Relaxed structures from a DFT study of the reaction GeH4(g) → GeH3* + H* (dissociative adsorption; GeH3 goes to the Ge atom and H to the Si atom) at the two atoms of one dimer (bare Si and bare Ge) on clean Si0.75Ge0.25(001)-2×1, strained to the lattice of Si (−1.0%)

They can include metastable forms and reference structures, such as a clean host or a free molecule. Learned potentials proposed many of the starting structures, and made any amorphous part.

A slab (Ge29H36Si84), relaxed in r2SCAN+rVV10 with the first 64 atoms held:
149
Lattice="15.3748 0 0 0 15.3748 0 0 0 25" pbc="T T F"
H 1.922 0.796 6.033
H 5.766 0.796 6.033
H 9.609 0.796 6.033
H 13.453 0.758 6
H 1.922 3.047 6.033
H 5.766 3.047 6.033
H 9.609 3.047 6.033
H 13.453 3.085 6
H 1.922 4.64 6.033
H 5.766 4.64 6.033
H 9.609 4.602 6
H 13.453 4.602 6
H 1.922 6.891 6.033
H 5.766 6.891 6.033
H 9.609 6.929 6
H 13.453 6.929 6
H 1.922 8.446 6
H 5.766 8.483 6.033
H 9.609 8.483 6.033
H 13.453 8.483 6.033
H 5.766 10.735 6.033
H 9.609 10.735 6.033
H 13.453 10.735 6.033
H 1.922 10.773 6
H 1.922 12.327 6.033
H 5.766 12.327 6.033
H 9.609 12.327 6.033
H 13.453 12.327 6.033
H 1.922 14.579 6.033
H 5.766 14.579 6.033
H 9.609 14.579 6.033
H 13.453 14.579 6.033
Si 1.922 1.922 7.009
Si 5.766 1.922 7.009
Si 9.609 1.922 7.009
Ge 13.453 1.922 7.009
Si 1.922 5.766 7.009
Si 5.766 5.766 7.009
Ge 9.609 5.766 7.009
Ge 13.453 5.766 7.009
Ge 1.922 9.609 7.009
Si 5.766 9.609 7.009
Si 9.609 9.609 7.009
Si 13.453 9.609 7.009
Si 1.922 13.453 7.009
Si 5.766 13.453 7.009
Si 9.609 13.453 7.009
Si 13.453 13.453 7.009
Si 0 1.922 8.391
Ge 3.844 1.922 8.391
Si 7.687 1.922 8.391
Si 11.531 1.922 8.391
Ge 0 5.766 8.391
Si 3.844 5.766 8.391
Si 7.687 5.766 8.391
Si 11.531 5.766 8.391
Si 0 9.609 8.391
Si 3.844 9.609 8.391
Si 7.687 9.609 8.391
Si 11.531 9.609 8.391
Ge 0 13.453 8.391
Ge 3.844 13.453 8.391
Si 7.687 13.453 8.391
Si 11.531 13.453 8.391
Si 7.607 3.849 9.742
Si 11.559 3.842 9.738
Si 3.895 7.691 9.75
Si 7.656 11.528 9.744
Si 11.532 11.531 9.737
Si 7.674 0.001 9.761
Ge 11.583 0 9.797
Si 15.357 0.025 9.774
Si 15.323 3.816 9.775
Si 3.843 3.867 9.772
Si 0.022 7.714 9.764
Ge 7.671 7.683 9.795
Ge 11.58 7.687 9.781
Si 3.842 11.509 9.765
Si 15.347 11.507 9.765
Ge 3.908 15.371 9.842
Si 1.964 7.696 11.046
Si 9.595 11.516 11.033
Si 1.908 0.01 11.08
Si 9.598 -0.001 11.084
Si 1.889 3.839 11.057
Ge 9.578 3.843 11.055
Si 9.64 7.677 11.114
Si 1.903 11.533 11.057
Si 13.422 3.807 11.2
Si 5.728 3.852 11.195
Si 5.752 7.691 11.223
Ge 13.43 11.533 11.224
Ge 5.746 11.554 11.231
Si 13.508 0.007 11.252
Ge 13.529 7.713 11.265
Si 5.841 15.355 11.263
Si 1.908 1.924 12.4
Si 9.591 1.907 12.433
Si 1.909 5.77 12.377
Si 9.63 5.767 12.443
Si 1.919 9.612 12.395
Si 9.632 9.616 12.396
Si 9.589 13.43 12.368
Si 1.921 13.461 12.393
Si 13.406 1.92 12.635
Si 13.495 13.474 12.646
Ge 5.732 1.937 12.656
Ge 13.46 5.712 12.679
Ge 5.735 5.769 12.661
Ge 5.777 9.585 12.704
Si 13.451 9.635 12.705
Si 5.788 13.473 12.693
Si 3.695 1.829 13.944
Si 11.42 1.827 13.929
Si 0.132 5.643 13.947
Si 3.692 5.871 13.94
Si 11.438 9.497 13.948
Si 0.102 9.733 13.935
Si 7.857 9.724 13.934
Si 0.107 13.336 13.93
Si 7.815 13.333 13.934
Si 3.745 13.598 13.911
Ge 11.454 13.556 13.932
Ge 0.045 2.021 13.964
Ge 7.762 2.048 14.04
Ge 7.806 5.702 14
Si 11.436 5.859 13.972
Si 3.71 9.465 13.952
Si 10.573 3.848 14.707
Si 2.821 3.85 14.676
Si 0.959 7.694 14.663
Ge 2.866 11.542 14.735
Si 10.535 11.504 14.677
Si 0.978 15.349 14.702
Si 8.696 15.36 14.682
Si 8.644 7.744 14.885
Si 10.913 0.028 15.414
Si 3.165 7.671 15.401
Si 0.566 11.536 15.424
Si 8.314 11.528 15.413
Ge 3.267 0.006 15.537
Si 0.62 3.869 15.452
Ge 11.027 7.694 15.574
Ge 8.324 3.878 15.661
H 8.075 7.814 16.568
H 5.91 9.049 16.603
H 5.983 6.512 16.843
Ge 6.595 7.845 17.211
H 6.896 7.996 18.692

A slab (Ge29H36Si84), relaxed in r2SCAN+rVV10 with the first 64 atoms held:
149
Lattice="15.3748 0 0 0 15.3748 0 0 0 25" pbc="T T F"
H 1.922 0.796 6.033
H 5.766 0.796 6.033
H 9.609 0.796 6.033
H 13.453 0.758 6
H 1.922 3.047 6.033
H 5.766 3.047 6.033
H 9.609 3.047 6.033
H 13.453 3.085 6
H 1.922 4.64 6.033
H 5.766 4.64 6.033
H 9.609 4.602 6
H 13.453 4.602 6
H 1.922 6.891 6.033
H 5.766 6.891 6.033
H 9.609 6.929 6
H 13.453 6.929 6
H 1.922 8.446 6
H 5.766 8.483 6.033
H 9.609 8.483 6.033
H 13.453 8.483 6.033
H 5.766 10.735 6.033
H 9.609 10.735 6.033
H 13.453 10.735 6.033
H 1.922 10.773 6
H 1.922 12.327 6.033
H 5.766 12.327 6.033
H 9.609 12.327 6.033
H 13.453 12.327 6.033
H 1.922 14.579 6.033
H 5.766 14.579 6.033
H 9.609 14.579 6.033
H 13.453 14.579 6.033
Si 1.922 1.922 7.009
Si 5.766 1.922 7.009
Si 9.609 1.922 7.009
Ge 13.453 1.922 7.009
Si 1.922 5.766 7.009
Si 5.766 5.766 7.009
Ge 9.609 5.766 7.009
Ge 13.453 5.766 7.009
Ge 1.922 9.609 7.009
Si 5.766 9.609 7.009
Si 9.609 9.609 7.009
Si 13.453 9.609 7.009
Si 1.922 13.453 7.009
Si 5.766 13.453 7.009
Si 9.609 13.453 7.009
Si 13.453 13.453 7.009
Si 0 1.922 8.391
Ge 3.844 1.922 8.391
Si 7.687 1.922 8.391
Si 11.531 1.922 8.391
Ge 0 5.766 8.391
Si 3.844 5.766 8.391
Si 7.687 5.766 8.391
Si 11.531 5.766 8.391
Si 0 9.609 8.391
Si 3.844 9.609 8.391
Si 7.687 9.609 8.391
Si 11.531 9.609 8.391
Ge 0 13.453 8.391
Ge 3.844 13.453 8.391
Si 7.687 13.453 8.391
Si 11.531 13.453 8.391
Si 7.608 3.848 9.741
Si 11.559 3.843 9.739
Si 3.896 7.691 9.748
Si 7.657 11.528 9.743
Si 11.532 11.53 9.739
Si 7.675 0.001 9.76
Ge 11.585 0 9.795
Si 15.356 0.025 9.774
Si 15.32 3.816 9.776
Si 3.842 3.867 9.771
Si 0.022 7.714 9.765
Ge 7.674 7.684 9.795
Ge 11.581 7.687 9.781
Si 3.84 11.51 9.763
Si 15.343 11.506 9.765
Ge 3.908 15.372 9.841
Si 1.965 7.696 11.044
Si 9.593 11.515 11.034
Si 1.908 0.01 11.078
Si 1.888 3.839 11.055
Ge 9.578 3.843 11.054
Si 9.642 7.678 11.115
Si 1.901 11.532 11.054
Si 9.599 15.372 11.08
Si 13.421 3.809 11.205
Si 5.727 3.852 11.191
Si 5.753 7.691 11.22
Ge 13.428 11.529 11.23
Ge 5.745 11.557 11.225
Si 13.507 0.007 11.251
Ge 13.529 7.713 11.267
Si 5.841 15.356 11.26
Si 1.907 1.925 12.399
Si 9.594 1.904 12.429
Si 1.909 5.769 12.375
Si 9.63 5.766 12.444
Si 1.921 9.612 12.391
Si 9.633 9.616 12.402
Si 9.588 13.431 12.367
Si 1.92 13.461 12.389
Si 13.405 1.919 12.635
Si 13.493 13.474 12.647
Ge 5.731 1.938 12.652
Ge 13.461 5.716 12.688
Ge 5.734 5.767 12.655
Ge 5.773 9.589 12.694
Si 13.452 9.63 12.715
Si 5.787 13.474 12.689
Si 3.696 1.829 13.941
Si 11.42 1.822 13.929
Si 3.696 5.874 13.935
Si 3.714 9.467 13.946
Si 0.109 9.73 13.939
Si 7.845 9.734 13.927
Si 0.106 13.337 13.927
Si 7.812 13.334 13.931
Si 3.746 13.598 13.906
Ge 11.453 13.555 13.932
Ge 0.043 2.024 13.962
Ge 7.762 2.044 14.032
Si 0.138 5.653 13.951
Ge 7.801 5.697 13.994
Si 11.433 5.861 13.978
Si 11.436 9.49 13.958
Si 10.576 3.844 14.707
Si 2.825 3.853 14.672
Si 0.985 7.697 14.673
Ge 2.869 11.543 14.73
Si 10.532 11.502 14.675
Si 0.979 15.35 14.697
Si 8.693 15.358 14.684
Si 8.625 7.746 14.868
Si 10.91 0.024 15.418
Si 0.625 3.871 15.449
Si 3.2 7.674 15.407
Si 0.571 11.538 15.423
Si 8.31 11.532 15.408
Ge 3.266 0.006 15.531
Ge 10.994 7.691 15.58
Ge 8.325 3.868 15.652
H 7.788 8.021 16.428
H 5.993 6.399 17.002
Ge 7.084 7.24 17.632
H 8.187 6.439 18.292
H 6.557 8.375 18.489

A slab (Ge29H36Si84), relaxed in r2SCAN+rVV10 with the first 64 atoms held:
149
Lattice="15.3748 0 0 0 15.3748 0 0 0 25" pbc="T T F"
H 1.922 0.796 6.033
H 5.766 0.796 6.033
H 9.609 0.796 6.033
H 13.453 0.758 6
H 1.922 3.047 6.033
H 5.766 3.047 6.033
H 9.609 3.047 6.033
H 13.453 3.085 6
H 1.922 4.64 6.033
H 5.766 4.64 6.033
H 9.609 4.602 6
H 13.453 4.602 6
H 1.922 6.891 6.033
H 5.766 6.891 6.033
H 9.609 6.929 6
H 13.453 6.929 6
H 1.922 8.446 6
H 5.766 8.483 6.033
H 9.609 8.483 6.033
H 13.453 8.483 6.033
H 5.766 10.735 6.033
H 9.609 10.735 6.033
H 13.453 10.735 6.033
H 1.922 10.773 6
H 1.922 12.327 6.033
H 5.766 12.327 6.033
H 9.609 12.327 6.033
H 13.453 12.327 6.033
H 1.922 14.579 6.033
H 5.766 14.579 6.033
H 9.609 14.579 6.033
H 13.453 14.579 6.033
Si 1.922 1.922 7.009
Si 5.766 1.922 7.009
Si 9.609 1.922 7.009
Ge 13.453 1.922 7.009
Si 1.922 5.766 7.009
Si 5.766 5.766 7.009
Ge 9.609 5.766 7.009
Ge 13.453 5.766 7.009
Ge 1.922 9.609 7.009
Si 5.766 9.609 7.009
Si 9.609 9.609 7.009
Si 13.453 9.609 7.009
Si 1.922 13.453 7.009
Si 5.766 13.453 7.009
Si 9.609 13.453 7.009
Si 13.453 13.453 7.009
Si 0 1.922 8.391
Ge 3.844 1.922 8.391
Si 7.687 1.922 8.391
Si 11.531 1.922 8.391
Ge 0 5.766 8.391
Si 3.844 5.766 8.391
Si 7.687 5.766 8.391
Si 11.531 5.766 8.391
Si 0 9.609 8.391
Si 3.844 9.609 8.391
Si 7.687 9.609 8.391
Si 11.531 9.609 8.391
Ge 0 13.453 8.391
Ge 3.844 13.453 8.391
Si 7.687 13.453 8.391
Si 11.531 13.453 8.391
Si 7.605 3.847 9.741
Si 11.558 3.842 9.74
Si 7.656 11.529 9.743
Si 11.531 11.53 9.741
Si 7.677 0.002 9.762
Ge 11.588 0 9.796
Si 15.357 0.025 9.777
Si 15.325 3.815 9.773
Si 3.843 3.867 9.771
Si 0.025 7.714 9.765
Si 3.895 7.691 9.751
Ge 7.66 7.684 9.791
Ge 11.575 7.687 9.779
Si 3.844 11.509 9.764
Si 15.351 11.508 9.764
Ge 3.907 15.372 9.841
Si 1.965 7.696 11.049
Si 9.591 11.517 11.037
Si 1.909 0.009 11.082
Si 9.604 -0.002 11.083
Si 1.89 3.839 11.054
Ge 9.576 3.838 11.053
Si 9.63 7.68 11.103
Si 1.906 11.531 11.056
Si 13.425 3.802 11.197
Si 5.727 3.856 11.196
Si 5.748 7.688 11.23
Ge 13.434 11.539 11.222
Ge 5.748 11.55 11.231
Si 13.508 0.007 11.256
Ge 13.525 7.715 11.26
Si 5.84 15.357 11.261
Si 1.907 1.925 12.4
Si 9.591 1.904 12.437
Si 1.911 5.767 12.378
Si 9.589 5.77 12.42
Si 1.926 9.614 12.397
Si 9.592 9.612 12.39
Si 9.59 13.432 12.372
Si 1.923 13.459 12.393
Si 13.407 1.921 12.642
Ge 5.727 1.939 12.653
Ge 13.486 5.712 12.671
Ge 5.746 5.763 12.67
Ge 5.784 9.586 12.708
Si 13.48 9.638 12.699
Si 5.784 13.474 12.687
Si 13.499 13.474 12.655
Si 3.693 1.83 13.945
Si 11.42 1.818 13.939
Si 11.426 5.767 13.903
Si 3.697 5.871 13.937
Si 11.435 9.586 13.885
Si 0.12 9.735 13.949
Si 0.113 13.334 13.933
Si 7.809 13.344 13.929
Si 3.747 13.596 13.911
Ge 11.457 13.568 13.943
Ge 0.046 2.026 13.968
Ge 7.756 2.043 14.04
Si 0.145 5.648 13.959
Ge 7.813 5.729 14.012
Si 3.719 9.462 13.951
Si 7.854 9.687 13.961
Si 10.517 3.802 14.736
Si 2.822 3.853 14.679
Si 0.989 7.696 14.68
Ge 2.879 11.537 14.74
Si 10.486 11.549 14.699
Si 0.981 15.351 14.701
Si 8.693 15.362 14.687
Si 8.36 7.744 15.174
Ge 10.8 7.687 15.205
Si 10.912 0.029 15.428
Si 3.201 7.669 15.41
Si 0.576 11.54 15.438
Si 8.271 11.535 15.401
Ge 3.268 0.005 15.536
Si 0.622 3.87 15.464
Ge 8.271 3.879 15.664
H 7.861 7.762 16.581
H 13.479 7.692 17.008
Ge 11.98 7.709 17.311
H 11.625 6.475 18.132
H 11.643 8.97 18.098

A slab (Ge29H36Si84), relaxed in r2SCAN+rVV10 with the first 64 atoms held:
149
Lattice="15.3748 0 0 0 15.3748 0 0 0 25" pbc="T T F"
H 1.922 0.796 6.033
H 5.766 0.796 6.033
H 9.609 0.796 6.033
H 13.453 0.758 6
H 1.922 3.047 6.033
H 5.766 3.047 6.033
H 9.609 3.047 6.033
H 13.453 3.085 6
H 1.922 4.64 6.033
H 5.766 4.64 6.033
H 9.609 4.602 6
H 13.453 4.602 6
H 1.922 6.891 6.033
H 5.766 6.891 6.033
H 9.609 6.929 6
H 13.453 6.929 6
H 1.922 8.446 6
H 5.766 8.483 6.033
H 9.609 8.483 6.033
H 13.453 8.483 6.033
H 5.766 10.735 6.033
H 9.609 10.735 6.033
H 13.453 10.735 6.033
H 1.922 10.773 6
H 1.922 12.327 6.033
H 5.766 12.327 6.033
H 9.609 12.327 6.033
H 13.453 12.327 6.033
H 1.922 14.579 6.033
H 5.766 14.579 6.033
H 9.609 14.579 6.033
H 13.453 14.579 6.033
Si 1.922 1.922 7.009
Si 5.766 1.922 7.009
Si 9.609 1.922 7.009
Ge 13.453 1.922 7.009
Si 1.922 5.766 7.009
Si 5.766 5.766 7.009
Ge 9.609 5.766 7.009
Ge 13.453 5.766 7.009
Ge 1.922 9.609 7.009
Si 5.766 9.609 7.009
Si 9.609 9.609 7.009
Si 13.453 9.609 7.009
Si 1.922 13.453 7.009
Si 5.766 13.453 7.009
Si 9.609 13.453 7.009
Si 13.453 13.453 7.009
Si 0 1.922 8.391
Ge 3.844 1.922 8.391
Si 7.687 1.922 8.391
Si 11.531 1.922 8.391
Ge 0 5.766 8.391
Si 3.844 5.766 8.391
Si 7.687 5.766 8.391
Si 11.531 5.766 8.391
Si 0 9.609 8.391
Si 3.844 9.609 8.391
Si 7.687 9.609 8.391
Si 11.531 9.609 8.391
Ge 0 13.453 8.391
Ge 3.844 13.453 8.391
Si 7.687 13.453 8.391
Si 11.531 13.453 8.391
Si 7.605 3.847 9.741
Si 11.558 3.842 9.739
Si 7.656 11.529 9.744
Si 11.531 11.53 9.74
Si 7.677 0.002 9.763
Ge 11.588 0 9.796
Si 15.358 0.026 9.777
Si 15.325 3.815 9.773
Si 3.844 3.867 9.772
Si 0.025 7.714 9.765
Si 3.895 7.691 9.751
Ge 7.66 7.684 9.791
Ge 11.575 7.687 9.779
Si 3.844 11.509 9.764
Si 15.351 11.508 9.763
Ge 3.908 15.372 9.841
Si 1.965 7.696 11.049
Si 9.591 11.517 11.037
Si 1.909 0.009 11.082
Si 9.604 -0.001 11.083
Si 1.89 3.839 11.054
Ge 9.576 3.838 11.053
Si 9.63 7.68 11.103
Si 1.905 11.531 11.055
Si 13.425 3.802 11.197
Si 5.727 3.856 11.196
Si 5.748 7.689 11.231
Ge 13.434 11.539 11.221
Ge 5.748 11.55 11.232
Si 13.508 0.008 11.255
Ge 13.525 7.714 11.258
Si 5.84 15.356 11.262
Si 1.907 1.925 12.4
Si 9.592 1.904 12.437
Si 1.911 5.767 12.378
Si 9.589 5.77 12.42
Si 1.926 9.615 12.397
Si 9.591 9.612 12.389
Si 9.589 13.432 12.372
Si 1.923 13.458 12.392
Si 13.407 1.921 12.641
Ge 5.728 1.939 12.654
Ge 13.486 5.712 12.671
Ge 5.746 5.763 12.671
Ge 5.784 9.587 12.711
Si 13.48 9.637 12.697
Si 5.784 13.473 12.689
Si 13.499 13.475 12.653
Si 3.692 1.83 13.946
Si 11.421 1.818 13.94
Si 11.427 5.767 13.903
Si 3.697 5.871 13.937
Si 11.436 9.584 13.882
Si 0.119 9.735 13.947
Si 0.112 13.333 13.932
Si 7.81 13.344 13.931
Si 3.745 13.595 13.912
Ge 11.458 13.569 13.941
Ge 0.046 2.026 13.967
Ge 7.757 2.043 14.04
Si 0.145 5.648 13.959
Ge 7.814 5.729 14.012
Si 3.717 9.463 13.952
Si 7.855 9.687 13.963
Si 10.518 3.802 14.735
Si 2.822 3.853 14.679
Si 0.987 7.696 14.679
Ge 2.875 11.538 14.743
Si 10.49 11.549 14.694
Si 0.981 15.35 14.701
Si 8.694 15.362 14.687
Si 8.362 7.744 15.175
Ge 10.801 7.687 15.204
Si 10.914 0.028 15.429
Si 3.199 7.67 15.41
Si 0.572 11.54 15.438
Si 8.278 11.535 15.402
Ge 3.266 0.005 15.536
Si 0.62 3.869 15.464
Ge 8.272 3.879 15.665
H 7.864 7.761 16.582
H 13.485 7.649 16.999
Ge 11.988 7.715 17.306
H 11.691 9.002 18.067
H 11.602 6.509 18.156

A slab (Ge29H36Si84), relaxed in r2SCAN+rVV10 with the first 64 atoms held:
149
Lattice="15.3748 0 0 0 15.3748 0 0 0 25" pbc="T T F"
H 1.922 0.796 6.033
H 5.766 0.796 6.033
H 9.609 0.796 6.033
H 13.453 0.758 6
H 1.922 3.047 6.033
H 5.766 3.047 6.033
H 9.609 3.047 6.033
H 13.453 3.085 6
H 1.922 4.64 6.033
H 5.766 4.64 6.033
H 9.609 4.602 6
H 13.453 4.602 6
H 1.922 6.891 6.033
H 5.766 6.891 6.033
H 9.609 6.929 6
H 13.453 6.929 6
H 1.922 8.446 6
H 5.766 8.483 6.033
H 9.609 8.483 6.033
H 13.453 8.483 6.033
H 5.766 10.735 6.033
H 9.609 10.735 6.033
H 13.453 10.735 6.033
H 1.922 10.773 6
H 1.922 12.327 6.033
H 5.766 12.327 6.033
H 9.609 12.327 6.033
H 13.453 12.327 6.033
H 1.922 14.579 6.033
H 5.766 14.579 6.033
H 9.609 14.579 6.033
H 13.453 14.579 6.033
Si 1.922 1.922 7.009
Si 5.766 1.922 7.009
Si 9.609 1.922 7.009
Ge 13.453 1.922 7.009
Si 1.922 5.766 7.009
Si 5.766 5.766 7.009
Ge 9.609 5.766 7.009
Ge 13.453 5.766 7.009
Ge 1.922 9.609 7.009
Si 5.766 9.609 7.009
Si 9.609 9.609 7.009
Si 13.453 9.609 7.009
Si 1.922 13.453 7.009
Si 5.766 13.453 7.009
Si 9.609 13.453 7.009
Si 13.453 13.453 7.009
Si 0 1.922 8.391
Ge 3.844 1.922 8.391
Si 7.687 1.922 8.391
Si 11.531 1.922 8.391
Ge 0 5.766 8.391
Si 3.844 5.766 8.391
Si 7.687 5.766 8.391
Si 11.531 5.766 8.391
Si 0 9.609 8.391
Si 3.844 9.609 8.391
Si 7.687 9.609 8.391
Si 11.531 9.609 8.391
Ge 0 13.453 8.391
Ge 3.844 13.453 8.391
Si 7.687 13.453 8.391
Si 11.531 13.453 8.391
Si 7.605 3.847 9.741
Si 11.558 3.842 9.739
Si 7.655 11.529 9.744
Si 11.529 11.53 9.74
Si 7.676 0.002 9.763
Ge 11.586 0.001 9.796
Si 15.358 0.026 9.776
Si 15.325 3.815 9.773
Si 3.844 3.867 9.772
Si 0.025 7.714 9.764
Si 3.897 7.691 9.752
Ge 7.659 7.684 9.791
Ge 11.574 7.687 9.779
Si 3.846 11.509 9.766
Si 15.35 11.508 9.762
Ge 3.909 15.372 9.842
Si 1.965 7.695 11.049
Si 9.591 11.517 11.037
Si 1.909 0.01 11.08
Si 1.89 3.839 11.054
Ge 9.575 3.837 11.053
Si 9.629 7.68 11.103
Si 1.905 11.532 11.054
Si 9.603 15.372 11.083
Si 13.425 3.802 11.197
Si 5.727 3.856 11.197
Si 5.749 7.69 11.232
Ge 5.749 11.55 11.234
Ge 13.433 11.54 11.219
Si 13.507 0.01 11.254
Ge 13.525 7.713 11.257
Si 5.84 15.354 11.264
Si 1.907 1.926 12.4
Si 9.591 1.903 12.438
Si 1.911 5.766 12.378
Si 9.588 5.769 12.42
Si 1.922 9.614 12.394
Si 9.591 9.612 12.39
Si 9.589 13.432 12.373
Si 1.919 13.459 12.39
Si 13.407 1.922 12.641
Si 13.498 13.476 12.649
Ge 5.728 1.938 12.654
Ge 13.485 5.712 12.67
Ge 5.746 5.763 12.671
Ge 5.786 9.588 12.714
Si 13.479 9.637 12.693
Si 5.786 13.473 12.693
Si 3.692 1.829 13.945
Si 11.42 1.818 13.94
Si 11.426 5.766 13.903
Si 3.696 5.871 13.937
Si 3.714 9.463 13.949
Si 11.438 9.583 13.881
Si 0.116 9.734 13.946
Si 0.109 13.335 13.931
Si 7.813 13.34 13.936
Si 3.743 13.596 13.908
Ge 11.459 13.572 13.939
Ge 0.046 2.027 13.967
Ge 7.756 2.042 14.041
Si 0.145 5.648 13.958
Ge 7.814 5.729 14.012
Si 7.857 9.69 13.966
Si 10.517 3.803 14.736
Si 2.822 3.853 14.679
Si 0.985 7.696 14.678
Ge 2.867 11.538 14.733
Si 10.5 11.549 14.696
Si 0.979 15.351 14.699
Si 8.695 15.361 14.689
Si 8.362 7.744 15.175
Ge 10.802 7.687 15.204
Si 10.914 0.028 15.43
Si 3.197 7.671 15.408
Si 0.567 11.54 15.436
Si 8.291 11.534 15.409
Ge 3.265 0.004 15.535
Si 0.621 3.87 15.464
Ge 8.271 3.879 15.665
H 7.866 7.761 16.582
H 13.483 7.687 17.004
Ge 11.985 7.71 17.308
H 11.626 6.478 18.132
H 11.654 8.975 18.092
